Relaxed point defects in SnSb3S3Br5 (P1)

Each is one defect in a periodic cell, named by the atoms that it adds and removes. Nearby atoms may have rearranged, and its site needn't be the most stable one. Unless it was free, the lattice is the bulk crystal's, which may come from another functional.

One Br vacancy (Br19S12Sb12Sn4, charge +1), relaxed in r2SCAN+rVV10:
47
Lattice="-8.4381 -8.0237 0.0273 -8.449 8.0343 0.0333 -0.0568 8.0252 -9.9051" pbc="T T T"
Br -9.965 4.084 -9.591
Br -1.524 8.082 -9.619
Br -9.938 8.163 -9.555
Br -9.942 12.033 -9.556
Sn -7.109 7.966 -8.774
Sn -7.106 12.252 -8.75
Sn -7.203 0.114 -8.499
Sn -7.209 4.045 -8.489
Br -12.89 6.007 -8.282
Br -4.435 6.153 -8.311
Br -12.901 10.099 -8.255
Br -4.319 10.092 -8.245
Br -8.547 -1.992 -6.893
Br -8.556 6.133 -6.889
Br -8.58 2.072 -6.827
Sb -11.681 4.081 -6.364
Sb -3.308 4.128 -6.407
Sb -11.759 8.09 -6.378
Sb -3.24 8.134 -6.393
S -5.614 0.037 -5.568
S -5.613 4.105 -5.563
S -14.014 4.046 -5.504
S -5.576 8.131 -5.536
S -2.884 2.07 -4.74
S -11.349 6.112 -4.662
S -2.904 6.075 -4.688
S -11.3 2.083 -4.638
Sb -5.206 2.078 -3.759
Sb -13.678 6.072 -3.789
Sb -5.236 6.124 -3.819
Sb -13.611 2.084 -3.711
Br -8.398 0.018 -3.514
Br -8.401 4.129 -3.508
Br -8.388 -3.887 -3.444
Br -8.392 8.03 -3.43
Br -4.099 0.098 -2.057
Br -4.099 4.032 -2.056
Br -12.512 0.034 -1.992
Br -12.518 4.109 -1.991
Sb -9.211 -1.914 -1.665
Sb -9.17 2.075 -1.661
Sb -9.216 6.059 -1.653
Sb -9.201 -5.955 -1.559
S -6.971 2.073 -0.802
S -7.019 -5.951 -0.651
S -7.004 -1.931 -0.697
S -7.008 6.079 -0.69

One Br vacancy (Br19S12Sb12Sn4, charge -1), relaxed in r2SCAN+rVV10:
47
Lattice="-8.4381 -8.0237 0.0273 -8.449 8.0343 0.0333 -0.0568 8.0252 -9.9051" pbc="T T T"
Br -9.995 4.099 -9.626
Br -1.535 8.087 -9.601
Br -9.995 12.089 -9.612
Sn -7.35 4.131 -8.634
Sn -15.767 8.107 -8.607
Sn -7.347 12.072 -8.622
Sn -6.902 8.099 -8.51
Br -12.765 6.101 -8.241
Br -4.34 6.119 -8.241
Br -12.769 10.089 -8.24
Br -4.339 10.056 -8.241
Br -8.732 6.213 -7.007
Br -8.725 9.979 -6.991
Br -8.6 -2.018 -6.814
Br -8.609 2.153 -6.814
Sb -3.181 4.102 -6.375
Sb -11.668 8.118 -6.42
Sb -3.189 8.113 -6.352
Sb -11.63 4.105 -6.345
S -5.559 0.064 -5.599
S -5.546 4.109 -5.574
S -13.992 4.057 -5.543
S -5.53 8.095 -5.5
S -2.906 2.084 -4.687
S -11.346 6.087 -4.65
S -11.312 2.106 -4.607
S -2.867 6.064 -4.634
Sb -5.248 2.081 -3.831
Sb -13.689 6.096 -3.795
Sb -5.208 6.057 -3.771
Br -8.379 0.077 -3.663
Sb -13.652 2.118 -3.741
Br -8.285 -4.113 -3.546
Br -8.276 4.245 -3.529
Br -8.349 8.094 -3.478
Br -4.093 0.059 -2.088
Br -4.157 4.021 -2.017
Br -12.599 4.135 -1.982
Br -12.543 0.064 -1.936
Sb -9.161 -5.855 -1.725
Sb -9.165 5.988 -1.714
Sb -9.236 -1.417 -1.506
Sb -9.241 1.551 -1.497
S -7.015 -5.932 -0.661
S -7.035 -1.772 -0.635
S -7.039 1.909 -0.629
S -7.019 6.076 -0.649

One S vacancy (Br20S11Sb12Sn4, charge +2), loosely relaxed in r2SCAN+rVV10:
47
Lattice="-8.4381 -8.0237 0.0273 -8.449 8.0343 0.0333 -0.0568 8.0252 -9.9051" pbc="T T T"
Br -9.938 4.101 -9.573
Br -1.495 8.055 -9.597
Br -9.838 8.19 -9.616
Br -9.832 11.993 -9.61
Sn -7.221 4.013 -8.666
Sn -15.672 8.197 -8.607
Sn -7.229 12.228 -8.395
Br -12.758 6.043 -8.256
Br -4.303 6.113 -8.275
Sn -7.25 8.014 -8.343
Br -12.802 10.1 -8.201
Br -4.213 10.081 -8.213
Br -8.485 -2.052 -6.79
Br -8.566 2.073 -6.844
Br -8.502 6.186 -6.785
Br -8.622 10.084 -6.744
Sb -11.645 4.25 -6.501
Sb -3.202 7.953 -6.535
Sb -3.159 4.036 -6.396
Sb -11.601 8.174 -6.366
S -5.542 0.045 -5.597
S -13.974 4.102 -5.597
S -5.547 4.09 -5.595
S -5.532 8.063 -5.625
S -11.402 2.074 -4.684
S -2.861 6.03 -4.675
S -2.9 2.069 -4.647
S -11.307 6.141 -4.649
Sb -13.83 2.075 -3.95
Sb -5.198 5.968 -3.853
Sb -5.257 2.07 -3.808
Sb -13.645 6.207 -3.822
Br -8.325 -3.995 -3.462
Br -8.47 0.191 -3.429
Br -8.48 3.95 -3.414
Br -8.335 8.118 -3.446
Sb -10.321 2.064 -2.379
Br -4.168 0.109 -2.03
Br -12.457 0.167 -1.968
Br -12.452 3.96 -1.965
Br -4.177 4.014 -2.022
Sb -0.707 2.066 -1.772
Sb -9.152 -1.833 -1.5
Sb -9.162 5.976 -1.492
S -6.975 -5.955 -0.702
S -6.95 -1.919 -0.639
S -6.956 6.069 -0.629

One S vacancy (Br20S11Sb12Sn4, charge -2), loosely relaxed in r2SCAN+rVV10:
47
Lattice="-8.4381 -8.0237 0.0273 -8.449 8.0343 0.0333 -0.0568 8.0252 -9.9051" pbc="T T T"
Br -10.031 8.027 -9.589
Br -1.599 8.015 -9.612
Br -10.068 12.104 -9.632
Br -9.924 4.077 -9.468
Sn -7.186 12.061 -8.679
Sn -7.095 4.091 -8.604
Sn -7.119 8.034 -8.459
Sn -7.209 0.05 -8.376
Br -12.986 5.907 -8.361
Br -4.631 6.235 -8.388
Br -4.461 10.098 -8.427
Br -12.907 10.035 -8.32
Br -8.624 10.094 -6.919
Br -8.654 -2.002 -6.827
Br -8.584 2.006 -6.846
Br -8.462 6.032 -6.792
Sb -11.817 4.228 -6.41
Sb -3.407 8.198 -6.434
Sb -11.836 8.285 -6.37
Sb -2.967 4.25 -6.346
S -5.708 0.052 -5.622
S -14.121 4.053 -5.609
S -5.68 8.13 -5.591
S -5.154 3.605 -5.231
S -11.42 2.088 -4.694
S -11.442 6.114 -4.69
S -2.883 6.192 -4.675
Sb -3.164 2.302 -4.34
Sb -5.325 -1.707 -3.867
Sb -13.764 2.146 -3.865
Sb -5.159 5.888 -3.657
Br -8.483 4.043 -3.523
Br -8.57 8.188 -3.499
Br -8.353 -3.991 -3.389
Br -8.426 0.006 -3.425
Br -4.22 -0.074 -2.051
Br -12.661 0.02 -2.052
Br -12.63 3.995 -2.04
Br -4.103 4.367 -1.821
Sb -9.31 6.04 -1.663
Sb -9.269 -1.94 -1.565
Sb -9.22 2.062 -1.647
Sb -9.212 -5.979 -1.517
S -7.134 6.068 -0.771
S -7.054 2.068 -0.733
S -7.04 -6.026 -0.607
S -7.082 -1.961 -0.635

One S vacancy (Br20S11Sb12Sn4, charge -1, atomic moments summing to 0.6 μB), loosely relaxed in r2SCAN+rVV10:
47
Lattice="-8.4381 -8.0237 0.0273 -8.449 8.0343 0.0333 -0.0568 8.0252 -9.9051" pbc="T T T"
Br -1.621 8.009 -9.652
Br -10.016 8.04 -9.552
Br -10.077 12.092 -9.608
Br -9.92 4.061 -9.479
Sn -7.247 12.057 -8.666
Sn -7.111 4.067 -8.572
Sn -7.203 0.086 -8.461
Sn -7.178 8.025 -8.45
Br -12.931 5.909 -8.368
Br -12.985 9.919 -8.401
Br -4.453 10.108 -8.361
Br -4.58 6.183 -8.311
Br -8.589 2.004 -6.869
Br -8.651 10.079 -6.872
Br -8.718 -2.023 -6.8
Br -8.478 6.034 -6.774
Sb -11.801 4.208 -6.403
Sb -2.885 4.409 -6.36
Sb -11.935 8.204 -6.401
Sb -3.383 8.258 -6.416
S -5.774 -0.021 -5.66
S -14.11 4.071 -5.567
S -5.655 8.133 -5.537
S -5.135 3.647 -5.358
S -11.405 2.103 -4.654
S -11.44 6.146 -4.702
S -2.864 6.235 -4.645
Sb -3.211 2.34 -4.421
Sb -5.324 -1.722 -3.85
Sb -13.75 2.171 -3.821
Sb -5.167 5.93 -3.684
Br -8.435 4.014 -3.52
Br -8.547 8.171 -3.481
Br -8.332 -3.977 -3.354
Br -8.393 0.016 -3.396
Br -4.247 0.139 -2.182
Br -12.649 -0.06 -2.02
Br -12.605 4.039 -2.015
Br -4.1 4.203 -1.935
Sb -9.282 6.019 -1.693
Sb -9.207 2.058 -1.631
Sb -9.239 -5.992 -1.521
Sb -9.238 -1.938 -1.546
S -7.112 6.033 -0.773
S -7.053 2.065 -0.68
S -7.059 -6.032 -0.611
S -7.056 -1.946 -0.601

One Sb vacancy (Br20S12Sb11Sn4, charge -3), loosely relaxed in r2SCAN+rVV10:
47
Lattice="-8.4381 -8.0237 0.0273 -8.449 8.0343 0.0333 -0.0568 8.0252 -9.9051" pbc="T T T"
Br -1.51 8.178 -9.773
Br -9.951 3.98 -9.738
Br -9.991 8.079 -9.612
Br -9.992 12.105 -9.617
Sn -7.215 3.884 -8.833
Sn -15.66 8.292 -8.8
Sn -7.358 7.985 -8.558
Sn -7.357 12.218 -8.566
Br -4.301 6.047 -8.207
Br -12.749 6.104 -8.176
Br -4.338 10.089 -8.242
Br -12.65 10.096 -8.113
Br -8.751 2.064 -6.869
Br -8.746 -2.044 -6.802
Br -8.749 6.17 -6.79
Br -8.617 10.094 -6.798
Sb -11.639 4.108 -6.356
Sb -3.199 8.127 -6.379
Sb -3.117 4.103 -6.328
Sb -11.557 8.138 -6.288
S -5.511 0.094 -5.574
S -5.519 4.054 -5.572
S -5.567 8.097 -5.575
S -14.006 4.08 -5.547
S -11.378 2.079 -4.608
S -2.842 2.078 -4.567
S -11.355 6.06 -4.598
S -2.911 6.122 -4.625
Sb -5.22 2.089 -3.826
Sb -13.717 6.119 -3.797
Sb -5.275 6.087 -3.825
Sb -13.735 2.091 -3.743
Br -8.318 -3.935 -3.479
Br -8.317 0.12 -3.511
Br -8.323 4.016 -3.507
Br -8.337 8.076 -3.481
Br -4.167 0.004 -2.03
Br -12.593 0.056 -2.021
Br -12.59 4.079 -2.024
Br -4.176 4.122 -2.024
Sb -9.172 -2.234 -1.689
Sb -9.129 2.067 -1.681
Sb -9.186 6.375 -1.688
S -7.004 -1.979 -0.699
S -7.016 6.121 -0.702
S -6.841 -5.956 -0.597
S -7.006 2.065 -0.626

One Sb vacancy (Br20S12Sb11Sn4, charge -2, atomic moments summing to 0.7 μB), relaxed in r2SCAN+rVV10:
47
Lattice="-8.4381 -8.0237 0.0273 -8.449 8.0343 0.0333 -0.0568 8.0252 -9.9051" pbc="T T T"
Br -10.065 3.996 -9.765
Br -1.503 8.183 -9.742
Br -9.952 8.06 -9.585
Br -9.976 12.108 -9.604
Sn -7.504 3.93 -8.886
Sn -15.682 8.252 -8.718
Sn -7.286 8.07 -8.552
Sn -7.328 12.228 -8.549
Br -4.348 10.077 -8.275
Br -4.353 6.018 -8.213
Br -12.772 6.133 -8.179
Br -12.634 10.078 -8.119
Br -8.685 2.178 -6.863
Br -8.541 5.976 -6.873
Br -8.717 -2.025 -6.8
Br -8.572 10.064 -6.793
Sb -11.643 4.102 -6.377
Sb -3.211 8.1 -6.422
Sb -3.138 4.091 -6.336
Sb -11.579 8.16 -6.317
S -5.498 0.1 -5.561
S -5.524 4.031 -5.578
S -14.002 4.072 -5.578
S -5.561 8.106 -5.603
S -11.36 2.072 -4.643
S -2.845 2.08 -4.57
S -11.326 6.04 -4.622
S -2.923 6.123 -4.645
Sb -13.722 2.09 -3.827
Sb -5.222 2.083 -3.834
Sb -13.661 6.088 -3.768
Sb -5.274 6.093 -3.803
Br -8.331 -3.914 -3.486
Br -8.284 0.059 -3.45
Br -8.329 8.08 -3.488
Br -8.313 4.022 -3.445
Br -4.161 -0.043 -2.017
Br -12.609 0.058 -2.029
Br -12.586 4.076 -2.033
Br -4.199 4.17 -2.029
Sb -9.204 -2.174 -1.763
Sb -9.183 6.387 -1.682
Sb -9.142 2.088 -1.615
S -7.014 6.178 -0.672
S -7.05 -2.061 -0.632
S -6.992 2.074 -0.611
S -6.857 -5.892 -0.509

One Sn vacancy (Br20S12Sb12Sn3, charge -2), loosely relaxed in r2SCAN+rVV10:
47
Lattice="-8.4381 -8.0237 0.0273 -8.449 8.0343 0.0333 -0.0568 8.0252 -9.9051" pbc="T T T"
Br -1.487 8.091 -9.651
Br -9.989 4.083 -9.606
Br -9.99 8.095 -9.607
Br -9.996 12.094 -9.605
Sn -7.297 8.101 -8.566
Sn -7.271 3.822 -8.527
Sn -7.277 12.373 -8.527
Br -12.813 6.057 -8.208
Br -4.324 6.074 -8.242
Br -12.82 10.125 -8.207
Br -4.336 10.098 -8.244
Br -8.685 -1.986 -6.849
Br -8.668 2.12 -6.831
Br -8.635 6.123 -6.828
Br -8.635 10.064 -6.822
Sb -11.633 4.104 -6.387
Sb -3.181 4.102 -6.42
Sb -11.663 8.13 -6.391
Sb -3.195 8.122 -6.389
S -5.577 0.063 -5.628
S -5.539 4.089 -5.583
S -5.556 8.092 -5.583
S -13.987 4.081 -5.549
S -2.892 2.052 -4.677
S -11.353 6.118 -4.651
S -2.898 6.097 -4.674
S -11.331 2.075 -4.637
Sb -5.241 2.065 -3.857
Sb -13.671 2.089 -3.788
Sb -13.701 6.124 -3.815
Sb -5.237 6.094 -3.819
Br -8.352 0.068 -3.559
Br -8.357 -3.878 -3.537
Br -8.364 4.024 -3.532
Br -8.32 8.091 -3.478
Br -4.15 0.062 -2.064
Br -4.111 4.061 -2.073
Br -12.573 0.064 -2.018
Br -12.554 4.081 -2.041
Sb -9.118 -1.963 -1.689
Sb -9.125 2.099 -1.685
Sb -9.099 -6.015 -1.545
Sb -9.114 6.151 -1.546
S -6.952 -5.951 -0.661
S -7.005 -1.948 -0.674
S -7.008 2.082 -0.677
S -6.968 6.091 -0.654

One Sn vacancy (Br20S12Sb12Sn3, charge -1, atomic moments summing to 0.7 μB), relaxed in r2SCAN+rVV10:
47
Lattice="-8.4381 -8.0237 0.0273 -8.449 8.0343 0.0333 -0.0568 8.0252 -9.9051" pbc="T T T"
Br -1.556 8.102 -9.698
Br -10.062 4.054 -9.599
Br -9.974 8.061 -9.587
Br -9.998 12.106 -9.605
Sn -7.434 3.897 -8.634
Sn -7.257 8.188 -8.549
Sn -7.264 12.435 -8.488
Br -4.354 6.058 -8.252
Br -4.37 10.1 -8.252
Br -12.817 6.018 -8.232
Br -12.83 10.192 -8.219
Br -8.475 2.191 -6.856
Br -8.489 5.974 -6.879
Br -8.669 -1.988 -6.82
Br -8.627 10.025 -6.821
Sb -11.667 4.121 -6.413
Sb -3.199 4.103 -6.441
Sb -3.204 8.098 -6.403
Sb -11.697 8.16 -6.392
S -5.592 0.07 -5.625
S -13.995 4.076 -5.557
S -5.538 4.102 -5.587
S -5.55 8.088 -5.582
S -11.302 2.063 -4.661
S -2.895 2.053 -4.692
S -11.321 6.132 -4.684
S -2.891 6.101 -4.675
Sb -5.247 2.066 -3.866
Sb -13.621 2.083 -3.788
Sb -13.666 6.13 -3.841
Sb -5.223 6.085 -3.816
Br -8.362 -3.906 -3.525
Br -8.313 -0.002 -3.483
Br -8.36 4.01 -3.509
Br -8.277 8.151 -3.414
Br -4.189 0.055 -2.07
Br -12.518 4.092 -2.067
Br -4.108 4.055 -2.077
Br -12.547 0.078 -2.013
Sb -9.149 -1.976 -1.695
Sb -9.176 -6.018 -1.584
Sb -9.124 2.105 -1.642
Sb -9.119 6.117 -1.532
S -6.993 2.088 -0.654
S -7.021 -5.896 -0.602
S -7.032 -2.05 -0.592
S -6.975 6.104 -0.635

One interstitial Br atom (Br21S12Sb12Sn4, charge +1), loosely relaxed in r2SCAN+rVV10:
49
Lattice="-8.4381 -8.0237 0.0273 -8.449 8.0343 0.0333 -0.0568 8.0252 -9.9051" pbc="T T T"
Br -9.914 4.152 -9.577
Br -9.846 8.079 -9.636
Br -1.508 8.072 -9.565
Br -9.918 12.037 -9.588
Sn -6.847 8.082 -9.176
Sn -7.052 3.962 -8.701
Sn -7.03 12.24 -8.712
Sn -15.599 8.109 -8.48
Br -12.904 5.982 -8.304
Br -4.302 6.109 -8.252
Br -12.913 10.187 -8.317
Br -4.284 10.058 -8.249
Br -8.499 -1.973 -6.9
Br -8.519 2.094 -6.899
Br -8.624 5.648 -6.593
Br -8.665 10.677 -6.556
Br -8.654 8.178 -6.512
Sb -3.274 4.055 -6.381
Sb -11.877 8.093 -6.364
Sb -3.168 8.086 -6.374
Sb -11.685 4.091 -6.345
S -5.729 0.054 -5.542
S -14.015 4.045 -5.512
S -5.6 4.086 -5.538
S -5.497 8.077 -5.543
S -2.949 1.996 -4.697
S -2.86 6.035 -4.668
S -11.389 6.153 -4.665
S -11.29 2.096 -4.636
Sb -13.619 2.045 -3.78
Sb -5.284 2.072 -3.796
Sb -13.72 6.059 -3.752
Sb -5.185 6.082 -3.785
Br -8.474 0.06 -3.559
Br -8.434 -3.972 -3.428
Br -8.448 4.088 -3.449
Br -8.358 8.107 -3.241
Br -12.509 0.047 -1.981
Br -4.166 0.046 -1.998
Br -4.092 4.017 -2.041
Br -12.535 4.125 -2.016
Sb -9.278 -1.944 -1.723
Sb -9.268 2.066 -1.739
Sb -9.26 -5.942 -1.552
Sb -9.265 6.065 -1.546
S -7.011 -1.986 -0.903
S -7.009 2.106 -0.903
S -7.031 -5.954 -0.668
S -7.029 6.089 -0.686

One interstitial Br atom (Br21S12Sb12Sn4, charge -1), loosely relaxed in r2SCAN+rVV10:
49
Lattice="-8.4381 -8.0237 0.0273 -8.449 8.0343 0.0333 -0.0568 8.0252 -9.9051" pbc="T T T"
Br -9.917 4.175 -9.698
Br -9.917 7.988 -9.688
Br -1.621 8.073 -9.462
Br -10.065 12.131 -9.417
Sn -7.2 4.053 -8.66
Sn -7.206 8.127 -8.644
Sn -7.314 0.057 -8.517
Sn -7.319 12.125 -8.515
Br -12.631 6.085 -8.178
Br -4.493 6.082 -8.248
Br -12.866 10.017 -8.192
Br -4.437 10.183 -8.218
Br -0.83 6.099 -7.134
Br -8.488 6.08 -6.947
Br -8.534 2.168 -6.828
Br -8.532 10.004 -6.818
Sb -11.496 4.088 -6.371
Sb -3.305 4.125 -6.4
Sb -11.494 8.113 -6.367
Sb -3.306 8.065 -6.395
S -5.353 -0.016 -5.502
S -5.633 4.073 -5.515
S -13.804 4.155 -5.465
S -5.636 8.091 -5.514
S -2.849 2.14 -4.667
S -11.036 6.091 -4.718
S -2.984 6.086 -4.661
S -11.292 2.007 -4.638
Br -7.664 -1.933 -4.533
Sb -5.329 6.086 -3.795
Sb -13.59 2.084 -3.712
Sb -5.148 2.061 -3.743
Sb -13.391 6.091 -3.734
Br -8.413 4.164 -3.361
Br -8.409 8.004 -3.367
Br -8.34 -4.571 -3.337
Br -8.37 0.687 -3.324
Sb -8.786 -1.94 -2.109
Br -12.594 0.038 -1.978
Br -4.158 4.095 -2.007
Br -3.99 0.25 -1.921
Br -12.438 3.884 -1.885
Sb -9.233 6.088 -1.584
Sb -0.922 1.97 -1.471
Sb -9.376 2.172 -1.424
S -6.801 -1.939 -0.851
S -7.068 6.091 -0.601
S -7.1 -6.144 -0.549
S -7.113 2.264 -0.535

One interstitial S atom (Br20S13Sb12Sn4, charge -2), loosely relaxed in r2SCAN+rVV10:
49
Lattice="-8.4381 -8.0237 0.0273 -8.449 8.0343 0.0333 -0.0568 8.0252 -9.9051" pbc="T T T"
Br -9.957 8.177 -9.709
Br -9.948 12.077 -9.645
Br -10.119 4.131 -9.523
Br -1.694 8.17 -9.419
Sn -7.321 8.177 -8.723
Sn -7.253 12.173 -8.636
Sn -7.446 0.124 -8.476
Sn -7.396 4.133 -8.491
Br -4.48 6.037 -8.183
Br -4.559 10.158 -8.213
Br -12.911 6.213 -8.143
Br -12.717 10.12 -8.122
Br -9.354 2.239 -7.119
Br -8.592 10.111 -6.901
Br -8.656 -2.001 -6.801
Br -8.615 6.18 -6.818
Sb -3.375 8.153 -6.359
Sb -11.796 4.091 -6.338
Sb -3.128 4.133 -6.342
Sb -11.561 8.131 -6.305
S -5.438 0.126 -5.454
S -5.456 4.038 -5.48
S -5.708 8.128 -5.513
S -14.13 4.141 -5.444
S -2.706 2.105 -4.681
S -11.473 2.108 -4.61
S -11.305 6.056 -4.592
S -2.939 6.185 -4.627
Br -7.794 2.132 -4.549
Sb -13.813 2.101 -3.746
Sb -5.068 2.09 -3.732
Sb -13.618 6.125 -3.671
Sb -5.277 6.088 -3.733
Br -8.239 -0.632 -3.481
Br -8.453 -4.1 -3.365
Br -8.434 8.173 -3.396
S -8.306 4.684 -3.17
Sb -8.889 2.496 -2.168
Br -12.665 0.117 -1.968
Br -4.054 -0.041 -1.889
Br -12.611 4.044 -1.935
Br -4.083 4.305 -1.936
Sb -9.351 -1.953 -1.578
Sb -0.87 2.052 -1.564
Sb -9.32 6.166 -1.558
S -6.92 2.194 -0.799
S -7.141 -5.939 -0.57
S -7.15 -2.073 -0.552
S -7.127 6.329 -0.462

One interstitial S atom (Br20S13Sb12Sn4, charge -1, atomic moments summing to 0.8 μB), loosely relaxed in r2SCAN+rVV10:
49
Lattice="-8.4381 -8.0237 0.0273 -8.449 8.0343 0.0333 -0.0568 8.0252 -9.9051" pbc="T T T"
Br -9.98 8.144 -9.68
Br -9.978 12.118 -9.608
Br -10.047 4.076 -9.459
Br -1.607 8.204 -9.424
Sn -7.332 8.198 -8.699
Sn -7.308 4.184 -8.561
Sn -7.233 12.138 -8.574
Sn -15.649 8.107 -8.485
Br -4.471 6.017 -8.227
Br -12.875 6.154 -8.174
Br -4.526 10.141 -8.217
Br -12.727 10.126 -8.148
Br -9.186 1.891 -7.118
Br -8.63 10.112 -6.872
Br -8.575 -1.96 -6.831
Br -8.611 6.14 -6.813
Sb -3.41 8.115 -6.353
Sb -11.786 4.103 -6.313
Sb -3.139 4.123 -6.35
Sb -11.628 8.134 -6.31
S -5.521 0.133 -5.478
S -5.464 4.039 -5.511
S -14.11 4.13 -5.467
S -5.73 8.084 -5.497
S -2.756 2.093 -4.661
S -11.47 2.073 -4.615
Br -7.925 2.411 -4.573
S -11.365 6.083 -4.6
S -2.943 6.158 -4.621
Sb -5.285 6.071 -3.758
Sb -5.238 -1.897 -3.743
Sb -13.793 2.091 -3.712
Sb -5.098 2.098 -3.727
Br -8.414 -4.042 -3.416
Br -8.308 -0.458 -3.436
Br -8.439 8.163 -3.365
S -8.566 4.692 -3.13
Sb -9.029 2.503 -2.055
Br -12.661 0.101 -1.979
Br -12.622 4.051 -1.964
Br -4.068 4.212 -1.956
Br -4.073 -0.014 -1.929
Sb -9.232 -5.903 -1.57
Sb -9.323 -1.93 -1.568
Sb -9.299 6.236 -1.434
S -6.992 2.208 -0.796
S -7.059 -5.928 -0.614
S -7.102 -2.023 -0.585
S -7.067 6.25 -0.489

One interstitial Sb atom (Br20S12Sb13Sn4, charge +5), relaxed in r2SCAN+rVV10:
49
Lattice="-8.4381 -8.0237 0.0273 -8.449 8.0343 0.0333 -0.0568 8.0252 -9.9051" pbc="T T T"
Br -9.871 4.081 -9.621
Br -9.838 8.011 -9.611
Br -1.395 8.164 -9.643
Br -10.297 12.103 -9.628
Sn -7.829 12.106 -8.906
Sn -15.376 8.005 -8.586
Sn -6.936 8.187 -8.611
Br -12.852 6.147 -8.303
Br -4.359 6.195 -8.339
Br -12.818 9.985 -8.301
Br -4.406 10.033 -8.337
Sn -7.313 4.076 -7.433
Br -16.725 5.866 -6.993
Br -8.293 10.316 -7.024
Br -8.607 2.008 -6.595
Br -8.595 6.149 -6.582
Sb -11.703 8.056 -6.462
Sb -3.261 8.147 -6.494
Sb -11.662 4.089 -6.4
Sb -3.226 4.084 -6.303
S -14.015 4.08 -5.664
S -5.572 0.088 -5.615
S -5.578 8.06 -5.615
S -5.575 4.073 -5.499
S -11.359 2.091 -4.717
S -2.858 2.076 -4.71
S -11.355 6.075 -4.716
S -2.86 6.076 -4.705
Sb -13.739 2.054 -3.98
Sb -13.733 6.109 -3.974
Sb -5.132 1.991 -3.69
Sb -5.135 6.163 -3.689
Br -8.428 -3.947 -3.521
Br -8.343 0.165 -3.398
Br -8.48 4.081 -3.399
Br -8.343 7.999 -3.386
Br -12.418 4.066 -2.241
Br -4.069 0.077 -2.06
Br -12.519 0.043 -2.025
Br -4.083 4.072 -2.04
Sb -9.307 -2.024 -1.654
Sb -9.323 1.99 -1.727
Sb -0.86 2.157 -1.682
Sb -9.329 6.175 -1.72
S -6.963 -1.89 -0.931
S -15.405 2.04 -0.893
S -7.079 2.256 -0.601
S -7.084 5.906 -0.6
Sb -5.806 -3.936 -0.084

One interstitial Sb atom (Br20S12Sb13Sn4, charge +3), loosely relaxed in r2SCAN+rVV10:
49
Lattice="-8.4381 -8.0237 0.0273 -8.449 8.0343 0.0333 -0.0568 8.0252 -9.9051" pbc="T T T"
Br -1.394 7.943 -9.614
Br -9.832 8.243 -9.592
Br -9.815 12.112 -9.594
Br -9.883 4.078 -9.55
Sn -7.113 4.083 -8.58
Sn -7.052 7.914 -8.57
Sn -15.5 8.282 -8.529
Br -4.376 6.168 -8.296
Br -12.817 10.014 -8.261
Br -4.247 10.047 -8.269
Br -12.675 6.141 -8.245
Sn -7.284 12.103 -7.419
Br -8.447 2.011 -6.864
Br -8.455 6.154 -6.871
Br -8.585 -1.943 -6.495
Br -8.606 10.098 -6.501
Sb -3.222 4.084 -6.426
Sb -11.627 8.099 -6.377
Sb -3.192 8.107 -6.404
Sb -11.582 4.087 -6.295
S -5.581 4.079 -5.668
S -5.527 0.016 -5.579
S -5.54 8.131 -5.576
S -13.948 4.08 -5.456
S -2.894 2.107 -4.717
S -2.898 6.052 -4.717
S -11.299 2.087 -4.616
S -11.304 6.077 -4.613
Sb -5.269 2.033 -3.976
Sb -5.272 6.124 -3.971
Sb -5.15 -1.86 -3.654
Sb -13.591 1.995 -3.616
Br -8.418 4.092 -3.589
Br -8.388 0.085 -3.441
Br -8.4 8.086 -3.441
Br -8.338 -3.947 -3.329
Br -3.903 4.06 -2.211
Br -4.037 0.071 -2.058
Br -12.473 0.058 -2.028
Br -12.515 4.072 -1.965
Sb -9.238 2.16 -1.703
Sb -9.248 6.022 -1.708
Sb -9.158 -5.988 -1.568
Sb -9.162 -1.897 -1.576
S -6.904 2.056 -0.953
S -6.914 6.131 -0.952
S -6.936 -5.985 -0.659
S -6.942 -1.908 -0.661
Sb -5.787 4.099 -0.086

One interstitial Sb atom (Br20S12Sb13Sn4, charge +6, atomic moments summing to 0.7 μB), loosely relaxed in r2SCAN+rVV10:
49
Lattice="-8.4381 -8.0237 0.0273 -8.449 8.0343 0.0333 -0.0568 8.0252 -9.9051" pbc="T T T"
Br -1.386 8.164 -9.653
Br -9.819 4.078 -9.622
Br -9.83 8.003 -9.622
Br -10.268 12.105 -9.643
Sn -7.814 12.103 -8.883
Sn -15.359 7.953 -8.6
Sn -6.92 8.232 -8.628
Br -4.376 6.142 -8.405
Br -12.825 10.042 -8.383
Br -12.844 6.132 -8.297
Br -4.392 10.043 -8.323
Sn -7.266 4.081 -7.377
Br -16.706 5.872 -6.975
Br -8.277 10.31 -7.005
Br -8.574 2.033 -6.639
Br -8.566 6.13 -6.628
Sb -3.256 8.159 -6.468
Sb -11.683 4.093 -6.415
Sb -11.714 8.054 -6.442
Sb -3.202 4.087 -6.338
S -14.03 4.079 -5.658
S -5.583 0.095 -5.61
S -5.577 8.06 -5.605
S -5.562 4.07 -5.523
S -11.38 2.089 -4.693
S -2.868 2.077 -4.713
S -11.386 6.09 -4.695
S -2.865 6.069 -4.707
Sb -13.773 2.064 -3.962
Sb -13.781 6.101 -3.963
Sb -5.129 1.984 -3.656
Sb -5.13 6.169 -3.662
Br -8.428 -3.952 -3.534
Br -8.319 0.153 -3.401
Br -8.472 4.08 -3.408
Br -8.314 8.012 -3.39
Br -4.097 0.087 -2.052
Br -12.496 4.09 -2.099
Br -12.544 0.031 -2.019
Br -4.043 4.067 -2.043
Sb -9.316 -2.027 -1.675
Sb -9.314 1.99 -1.733
Sb -0.871 2.155 -1.706
Sb -9.315 6.172 -1.727
S -6.953 -1.856 -0.954
S -15.398 1.994 -0.912
S -7.079 2.269 -0.603
S -7.082 5.888 -0.598
Sb -5.932 -3.944 -0.062
